Relaxed surfaces of Hf2N3Sc (P63mc)

Miller indices refer to the conventional cell with roughly a = 3.1 Å, c = 15.9 Å. A slab's termination, or an adsorbate's site, needn't be the most stable one. Unless it was free, the lattice is the bulk crystal's, which may come from another functional.

A (10-10) slab (16 Hf, 24 N and 8 Sc atoms), relaxed in r2SCAN:
48
Lattice="3.1782 0 0 0 15.7965 0 0 0 28.7621" pbc="T T F"
Hf 0 0.029 7.777
N 1.589 1.38 8.444
N 1.589 14.381 8.406
Sc 0 2.617 9.426
Hf 0 13.255 9.458
Hf 1.589 0.033 10.338
N 1.589 3.979 10.274
N 1.589 11.94 10.277
N 0 1.392 11.217
Hf 0 5.163 11.223
Sc 0 10.622 11.242
N 0 14.409 11.211
N 1.589 6.482 12.001
Sc 1.589 2.595 12.134
N 1.589 9.332 12.064
Hf 1.589 13.193 12.173
Hf 0 7.942 12.853
N 0 3.999 12.967
N 0 11.888 13.011
Hf 0 0.029 13.076
Hf 1.589 5.304 13.905
Sc 1.589 10.538 13.922
N 1.589 1.375 13.985
N 1.589 14.444 14.005
Sc 0 2.64 14.84
N 0 6.546 14.758
N 0 9.274 14.777
Hf 0 13.202 14.857
Hf 1.589 7.927 15.686
N 1.589 3.989 15.751
N 1.589 11.898 15.795
Hf 1.589 0.043 15.909
Hf 0 5.294 16.589
Sc 0 10.493 16.628
N 0 1.434 16.699
N 0 14.38 16.761
Sc 1.589 2.724 17.52
N 1.589 9.291 17.545
Hf 1.589 13.062 17.54
N 1.589 6.511 17.551
Hf 0 7.932 18.424
N 0 4.041 18.485
N 0 11.878 18.488
Hf 1.589 5.357 19.304
Sc 1.589 10.515 19.336
N 0 9.278 20.318
N 0 6.483 20.357
Hf 1.589 7.927 20.985

A (10-11) slab (16 Hf, 24 N and 8 Sc atoms), relaxed in r2SCAN with the first 24 atoms held:
48
Lattice="3.1782 0 0 1.5891 16.0345 0 0 0 28.7679" pbc="T T F"
Hf 3.178 4.591 12.02
N 1.589 11.254 12.25
Sc 1.589 1.795 12.465
Sc 3.178 9.733 12.916
Hf 1.589 15.116 12.923
N 1.589 5.632 13.133
N 3.178 3.001 13.606
N 1.589 8.364 13.609
N 3.178 13.571 13.585
N 1.589 0.268 14.061
Hf 3.178 6.863 14.279
Hf 1.589 12.215 14.28
Hf 1.589 4.119 14.732
N 3.178 10.782 14.962
Sc 3.178 1.322 15.176
Sc 1.589 9.261 15.628
Hf 3.178 14.644 15.635
N 3.178 5.16 15.845
N 1.589 2.528 16.318
N 3.178 7.892 16.321
N 1.589 13.098 16.297
N 1.589 15.83 16.773
Hf 1.589 6.39 16.991
Hf 3.178 11.742 16.992
Hf 3.178 0.003 7.756
N 3.178 14.493 8.114
N 1.589 1.22 8.649
Hf 1.589 13.188 8.941
N 3.178 11.744 9.537
Sc 3.178 2.29 9.841
Sc 1.589 10.255 10.282
Hf 3.178 15.591 10.258
N 3.178 8.813 10.884
N 1.589 14.02 10.864
N 1.589 3.443 10.961
N 3.178 0.751 11.36
Hf 1.589 7.443 11.629
Hf 3.178 12.654 11.6
Hf 3.178 3.647 17.419
N 1.589 10.365 17.711
Sc 1.589 0.927 17.834
Sc 3.178 8.825 18.292
N 1.589 4.7 18.574
N 3.178 2.089 18.99
N 1.589 7.427 19.11
Hf 3.178 5.973 19.579
Hf 1.589 3.329 20.146
N 3.178 4.391 20.938

A (10-12) slab (16 Hf, 24 N and 8 Sc atoms), relaxed in r2SCAN with the first 22 atoms held:
48
Lattice="3.1782 0 0 0 16.7282 0 0 0 26.6655" pbc="T T F"
N 0 0.106 11.414
N 1.589 2.876 11.408
N 0 5.549 11.368
N 0 11.24 11.408
Sc 1.589 9.632 11.819
N 0 8.168 12.281
Sc 1.589 0.966 12.686
Hf 0 3.797 12.701
Hf 1.589 6.578 12.698
Hf 0 14.942 12.698
N 1.589 13.31 13.101
Hf 0 11.859 13.567
N 0 1.971 14.007
N 1.589 4.644 13.967
N 1.589 10.335 14.007
N 1.589 15.929 14.014
Sc 0 8.726 14.418
N 1.589 7.263 14.88
Sc 0 0.06 15.285
Hf 1.589 2.891 15.3
Hf 0 5.673 15.297
Hf 1.589 14.037 15.297
Hf 0 16.575 7.708
N 1.589 15.001 7.79
Hf 0 13.626 8.452
N 1.589 0.857 8.745
N 1.589 12.118 8.818
N 0 3.769 9.04
Sc 0 10.551 9.312
N 1.589 9.02 9.679
Sc 0 1.97 9.945
Hf 1.589 4.632 9.924
Hf 1.589 15.815 10.142
Hf 0 7.562 10.184
N 0 14.169 10.489
Hf 1.589 12.728 11.002
N 0 12.357 15.714
Hf 1.589 10.861 16.057
N 1.589 1.062 16.601
N 0 3.741 16.589
N 0 9.44 16.596
N 0 15.082 16.597
Sc 1.589 7.825 16.966
N 0 6.352 17.541
Sc 1.589 15.99 17.73
Hf 1.589 4.828 17.779
Hf 0 2.133 18.098
N 1.589 3.126 18.933

A (20-23) slab (32 Hf, 48 N and 16 Sc atoms), relaxed in r2SCAN with the first 40 atoms held:
96
Lattice="3.1782 0 0 1.5891 32.6542 0 0 0 27.7366" pbc="T T F"
N 3.178 8.524 11.617
N 1.589 27.496 11.835
N 1.589 13.714 12.026
Hf 1.589 6.972 12.16
N 1.589 21.82 12.248
Hf 3.178 4.199 12.384
Sc 3.178 25.925 12.372
N 3.178 19.158 12.5
Sc 1.589 1.376 12.594
Hf 3.178 12.305 12.606
N 1.589 16.397 12.727
Hf 1.589 31.289 12.826
N 1.589 24.503 12.949
N 1.589 10.821 13.166
N 3.178 29.693 13.357
Hf 3.178 22.951 13.492
N 1.589 5.144 13.579
Sc 3.178 9.25 13.704
Hf 1.589 20.179 13.715
N 3.178 2.483 13.832
Sc 3.178 17.355 13.926
Hf 1.589 28.284 13.937
N 3.178 32.376 14.059
Hf 1.589 14.613 14.157
N 1.589 7.828 14.28
N 3.178 26.8 14.498
N 3.178 13.018 14.689
Hf 3.178 6.276 14.823
N 3.178 21.124 14.911
Hf 1.589 3.503 15.047
Sc 1.589 25.229 15.035
N 1.589 18.462 15.163
Sc 3.178 0.68 15.257
Hf 1.589 11.609 15.269
N 3.178 15.701 15.39
Hf 3.178 30.593 15.489
N 3.178 23.807 15.612
N 3.178 10.124 15.829
N 1.589 28.997 16.02
Hf 1.589 22.255 16.155
Hf 1.589 32.498 7.699
N 3.178 30.954 7.931
N 1.589 0.965 8.663
Hf 1.589 29.632 8.699
N 3.178 3.935 8.786
Hf 1.589 15.864 9.033
N 3.178 14.301 9.245
N 3.178 28.159 9.184
Hf 1.589 4.762 9.699
Sc 3.178 2.116 9.751
Sc 1.589 26.638 9.8
Hf 1.589 13.002 10.024
N 3.178 16.946 10.005
N 1.589 19.865 10.067
Hf 3.178 31.95 10.2
N 3.178 25.143 10.287
N 3.178 11.503 10.517
N 1.589 30.338 10.684
Hf 3.178 20.794 10.88
Hf 1.589 23.731 10.908
N 3.178 5.823 11.008
Sc 1.589 9.971 11.133
Sc 1.589 18.144 11.112
N 1.589 3.19 11.156
Hf 3.178 28.939 11.312
N 3.178 0.405 11.387
Hf 3.178 15.294 11.53
N 3.178 4.427 16.272
Sc 1.589 8.534 16.326
Hf 3.178 19.463 16.413
N 1.589 1.782 16.504
Hf 3.178 27.505 16.491
Sc 1.589 16.72 16.574
N 1.589 31.723 16.693
N 3.178 7.155 16.937
Hf 3.178 13.905 16.88
N 1.589 26.132 17.145
N 1.589 12.285 17.383
Hf 1.589 5.604 17.457
N 1.589 20.437 17.611
Sc 3.178 24.548 17.642
Sc 1.589 0.03 17.771
Hf 3.178 2.834 17.793
Hf 3.178 10.821 17.828
N 3.178 17.78 17.824
N 1.589 15.078 18.04
N 1.589 23.122 18.335
N 1.589 9.453 18.457
Hf 3.178 21.624 18.7
N 1.589 3.788 18.975
Sc 3.178 7.907 18.965
Sc 3.178 16.076 19.091
Hf 1.589 18.969 19.251
N 1.589 6.501 19.626
Hf 3.178 5.029 19.942
N 3.178 20.025 20
